Relaxed structures: P-3m1 Ta2C(01-11) on Im-3m W(100)

4 cells of Ta2C(01-11) on 7 of W(100), with [2-1-10] along [001]; the film is strained by +1.8% and −1.6% in the plane and +0.3% along its normal. The learned potential PET-MAD placed the film on the substrate, for up to three pairs of terminations. DFT then relaxed up to 6 Å on each side of the interface, with the rest of the substrate held and the rest of the film rigid, and the same atoms of each slab alone.

The interface (20 C, 40 Ta and 56 W atoms), relaxed in r2SCAN+rVV10:
116
Lattice="3.1589 0 0 0 22.112 0 0 0 35.84" pbc="T T F"
W 1.586 1.579 6.651
W 1.586 4.738 6.651
W 1.586 7.897 6.651
W 1.586 11.056 6.651
W 1.586 14.214 6.651
W 1.586 17.373 6.651
W 1.586 20.532 6.651
W 0.002 0.001 8.046
W 0.002 3.159 8.046
W 0.002 6.318 8.046
W 0.002 9.477 8.046
W 0.002 12.636 8.046
W 0.002 15.795 8.046
W 0.002 18.954 8.046
W 1.58 1.579 9.696
W 1.58 4.738 9.696
W 1.58 7.897 9.696
W 1.58 11.056 9.696
W 1.58 14.215 9.696
W 1.58 17.374 9.696
W 1.58 20.533 9.696
W 0 0 11.24
W 0 3.159 11.24
W 0 6.318 11.24
W 0 9.477 11.24
W 0 12.635 11.24
W 0 15.794 11.24
W 0 18.953 11.24
W 1.574 4.744 12.803
W 1.595 7.907 12.812
W 1.574 11.052 12.813
W 1.581 14.207 12.819
W 1.544 1.563 12.867
W 1.612 17.384 12.853
W 1.579 20.54 12.897
W 3.087 3.196 14.354
W 0.021 6.377 14.357
W 0.022 9.475 14.351
W 3.138 12.607 14.372
W 0.038 15.748 14.362
W 3.102 0.014 14.509
W 0.048 18.956 14.466
W 1.555 4.853 15.873
W 1.546 11.021 15.931
W 1.687 7.935 15.998
W 1.552 14.121 15.983
W 1.724 17.25 15.985
W 1.404 1.716 16.06
W 1.586 20.54 16.181
W 2.954 3.548 17.486
W 0.108 9.52 17.511
W 2.969 12.453 17.543
W 0.047 15.552 17.52
W 0.248 6.404 17.577
W 0.332 18.612 17.58
W 2.818 0.341 17.68
Ta 1.012 2.486 19.517
Ta 2.129 8.127 19.468
Ta 1.124 13.882 19.464
C 2.554 1.036 19.743
C 0.588 6.611 19.685
C 2.674 12.375 19.675
C 0.639 17.954 19.707
Ta 2.22 19.378 19.714
Ta 2.202 5.102 19.842
Ta 1.063 10.847 19.76
Ta 2.218 16.488 19.846
Ta 0.939 21.737 19.974
Ta 0.731 6.899 21.814
Ta 2.513 12.478 21.807
Ta 2.467 1.39 21.879
Ta 0.754 18.001 21.907
C 2.34 5.395 22.033
C 0.898 10.967 22
C 2.366 16.502 22.046
C 0.869 22.013 22.102
Ta 0.785 3.888 22.248
Ta 2.45 9.451 22.211
Ta 0.807 14.999 22.238
Ta 2.437 20.498 22.306
Ta 0.831 0.178 24.204
Ta 2.41 5.705 24.204
Ta 0.831 11.233 24.204
Ta 2.41 16.762 24.204
C 0.831 4.182 24.414
C 2.41 9.71 24.414
C 0.831 15.238 24.414
C 2.41 20.766 24.414
Ta 2.409 2.661 24.628
Ta 0.83 8.189 24.628
Ta 2.409 13.717 24.628
Ta 0.83 19.245 24.628
Ta 0.83 4.438 26.591
Ta 2.41 9.966 26.591
Ta 0.83 15.494 26.591
Ta 2.41 21.022 26.591
C 2.411 2.929 26.792
C 0.831 8.457 26.792
C 2.411 13.985 26.792
C 0.831 19.513 26.792
Ta 0.832 1.419 26.934
Ta 2.412 6.947 26.934
Ta 0.832 12.475 26.934
Ta 2.412 18.003 26.934
Ta 2.408 3.071 28.9
Ta 0.829 8.598 28.9
Ta 2.408 14.127 28.9
Ta 0.829 19.654 28.9
Ta 2.411 0.166 29.19
C 0.831 1.594 29.22
Ta 0.831 5.694 29.19
C 2.411 7.122 29.22
Ta 2.411 11.222 29.19
C 0.831 12.65 29.22
Ta 0.831 16.75 29.19
C 2.411 18.178 29.22

The strained slab of P-3m1 Ta2C(01-11) alone (20 C and 40 Ta atoms), relaxed in r2SCAN+rVV10:
60
Lattice="3.1589 0 0 0 22.112 0 0 0 23.04" pbc="T T F"
C 2.4 1.182 6.672
Ta 0.821 2.651 6.727
C 0.821 6.71 6.672
Ta 2.4 8.179 6.727
C 2.4 12.238 6.672
Ta 0.821 13.707 6.727
C 0.821 17.766 6.672
Ta 2.4 19.235 6.727
Ta 2.4 5.254 7.033
Ta 0.821 10.782 7.033
Ta 2.4 16.31 7.033
Ta 0.821 21.838 7.033
Ta 2.4 1.427 8.977
Ta 0.821 6.955 8.977
Ta 2.4 12.483 8.977
Ta 0.821 18.011 8.977
C 2.4 5.441 9.16
C 0.821 10.969 9.16
C 2.4 16.497 9.16
C 0.821 22.025 9.16
Ta 0.821 3.924 9.365
Ta 2.4 9.452 9.365
Ta 0.821 14.98 9.365
Ta 2.4 20.508 9.365
Ta 0.821 0.197 11.308
Ta 2.4 5.725 11.308
Ta 0.821 11.253 11.308
Ta 2.4 16.781 11.308
C 0.821 4.201 11.518
C 2.4 9.729 11.518
C 0.821 15.257 11.518
C 2.4 20.785 11.518
Ta 2.399 2.68 11.731
Ta 0.82 8.208 11.731
Ta 2.399 13.736 11.731
Ta 0.82 19.264 11.731
Ta 0.82 4.457 13.695
Ta 2.4 9.985 13.695
Ta 0.82 15.513 13.695
Ta 2.4 21.041 13.695
C 2.401 2.948 13.896
C 0.821 8.476 13.896
C 2.401 14.004 13.896
C 0.821 19.532 13.896
Ta 0.822 1.439 14.037
Ta 2.402 6.967 14.037
Ta 0.822 12.495 14.037
Ta 2.402 18.023 14.037
Ta 2.398 3.09 16.003
Ta 0.819 8.618 16.003
Ta 2.398 14.146 16.003
Ta 0.819 19.674 16.003
Ta 2.401 0.185 16.293
C 0.821 1.613 16.323
Ta 0.822 5.713 16.293
C 2.401 7.141 16.323
Ta 2.401 11.242 16.293
C 0.821 12.669 16.323
Ta 0.822 16.77 16.293
C 2.401 18.197 16.323
